Relaxed surfaces of PbRb2Ti2O6 (I4/mmm)

Miller indices refer to the conventional cell with roughly a = 3.9 Å, c = 22.5 Å. A slab's termination, or an adsorbate's site, needn't be the most stable one. Unless it was free, the lattice is the bulk crystal's, which may come from another functional.

A (001) slab (6 O, 1 Pb, 2 Rb and 2 Ti atoms), relaxed in r2SCAN:
11
Lattice="3.9029 0 0 0 3.9029 0 0 0 24.4398" pbc="T T F"
Rb 0 0 7.959
O 1.951 1.951 8.304
Ti 1.951 1.951 10.024
O 1.951 0 10.478
O 0 1.951 10.478
Pb 0 0 12.22
O 1.951 0 13.962
O 0 1.951 13.962
Ti 1.951 1.951 14.416
O 1.951 1.951 16.136
Rb 0 0 16.48

A (211) slab (72 O, 12 Pb, 24 Rb and 24 Ti atoms), relaxed in r2SCAN:
132
Lattice="11.5546 0 0 -3.9549 17.0003 0 0 0 26.341" pbc="T T F"
Rb 9.413 8.697 7.606
O 1.507 6.394 7.787
Rb 4.026 16.124 7.83
O -0.269 14.896 7.936
Pb 0.021 0.341 7.967
O 8.218 14.207 8.289
Rb 3.044 4.264 8.409
O 10.091 5.862 8.39
O 5.082 13.658 8.39
O 7.056 5.019 8.501
Rb 1.143 12.679 8.652
O 1.087 2.095 8.792
Ti 0.258 6.489 8.933
Ti -1.685 14.937 8.886
O -0.771 10.651 8.963
O 9.84 1.318 9.062
O 7.582 9.943 9.238
Ti 6.546 14.152 9.192
Ti 8.416 5.711 9.278
O -2.168 16.679 9.398
Rb 4.865 11.001 9.509
O 0.063 8.186 9.618
Pb -0.699 3.319 9.715
Pb -2.637 11.747 9.721
O 6.275 15.901 9.664
Rb 6.761 2.63 9.756
O 3.777 1.938 10.029
O 8.055 7.378 9.951
O 1.797 10.45 10.247
Ti 2.137 1.511 10.324
O 0.835 5.486 10.401
Ti 0.137 9.973 10.389
O 7.652 0.026 10.541
O -1.261 14.118 10.492
Ti 9.334 0.449 10.728
Rb 2.901 7.849 10.65
Rb 0.827 16.339 10.726
O 8.686 4.667 10.799
Ti 7.355 9 10.769
O 6.69 13.191 10.755
O 5.663 8.69 10.955
O 1.36 3.022 11.26
O -0.718 11.593 11.46
O 9.357 2.196 11.555
Rb 5.983 5.922 11.601
Pb -1.385 6.991 11.597
Rb 4.051 14.365 11.609
Pb -3.24 15.452 11.564
O 7.648 10.826 11.761
O 1.22 13.786 11.934
O 2.173 0.421 11.989
O 3.196 5.257 12.036
Ti 1.533 4.846 12.096
O -0.12 8.973 12.236
Ti -0.424 13.331 12.18
O 5.993 16.529 12.333
O 8.347 8.252 12.525
Ti 8.68 3.811 12.564
Ti 6.706 12.313 12.573
Rb 4.261 2.764 12.726
O 5.034 11.963 12.722
O 7.019 3.462 12.804
Rb 2.262 11.32 12.849
O 0.673 6.422 12.998
O -1.391 14.929 13.049
Pb 0.044 1.792 13.114
Pb -2.022 10.292 13.227
O 8.904 5.662 13.343
O 7.013 14.156 13.292
Rb 7.315 0.765 13.492
O 2.558 8.622 13.537
O 4.543 0.121 13.619
Rb 5.316 9.32 13.615
O 1.23 3.833 13.816
Ti 0.897 8.273 13.777
Ti -1.084 16.771 13.768
O -0.371 12.556 14.008
O 9.697 3.111 14.105
Ti 8.044 7.239 14.245
Ti 6.046 15.753 14.161
O 6.381 6.827 14.305
O 7.404 11.664 14.352
O 4.402 15.299 14.407
O 1.929 1.258 14.58
Pb -0.593 5.094 14.744
Rb 3.595 6.162 14.74
Rb 1.571 14.72 14.732
O 0.22 9.888 14.786
Pb -2.693 13.633 14.777
O 10.295 0.492 14.881
O 8.217 9.062 15.081
O 3.914 3.395 15.386
O 0.891 7.417 15.542
Ti 2.222 3.085 15.572
Ti 0.243 11.636 15.613
Rb 4.796 12.746 15.615
O -1.068 15.893 15.586
Rb 6.676 4.236 15.691
O 1.925 12.058 15.8
O 6.884 14.967 15.849
O 8.742 6.599 15.94
Ti 9.44 2.112 15.952
Ti 7.44 10.573 16.017
O 7.78 1.634 16.094
O 5.8 10.146 16.312
O 1.522 4.706 16.39
Pb 0.659 0.337 16.62
Pb -1.278 8.766 16.626
Rb 2.816 9.454 16.585
O 9.514 3.899 16.723
O -0.653 13.183 16.677
Rb 4.713 1.083 16.832
O 7.791 12.405 16.943
O 1.995 2.142 17.103
Ti 1.161 6.374 17.063
Ti -0.924 14.932 17.149
O -0.263 10.767 17.279
O 10.348 1.434 17.378
Ti 9.319 5.595 17.408
O 8.49 9.989 17.549
Ti 7.307 14.148 17.455
Rb 4.479 16.406 17.689
O 2.521 7.065 17.84
Rb 6.533 7.82 17.932
O -0.514 6.222 17.951
O 0.54 15.426 17.951
O -2.596 14.877 18.052
Pb -1.998 11.743 18.374
O 5.891 14.189 18.405
Rb 1.597 12.961 18.511
O 8.07 5.69 18.554
Rb 0.164 3.387 18.735
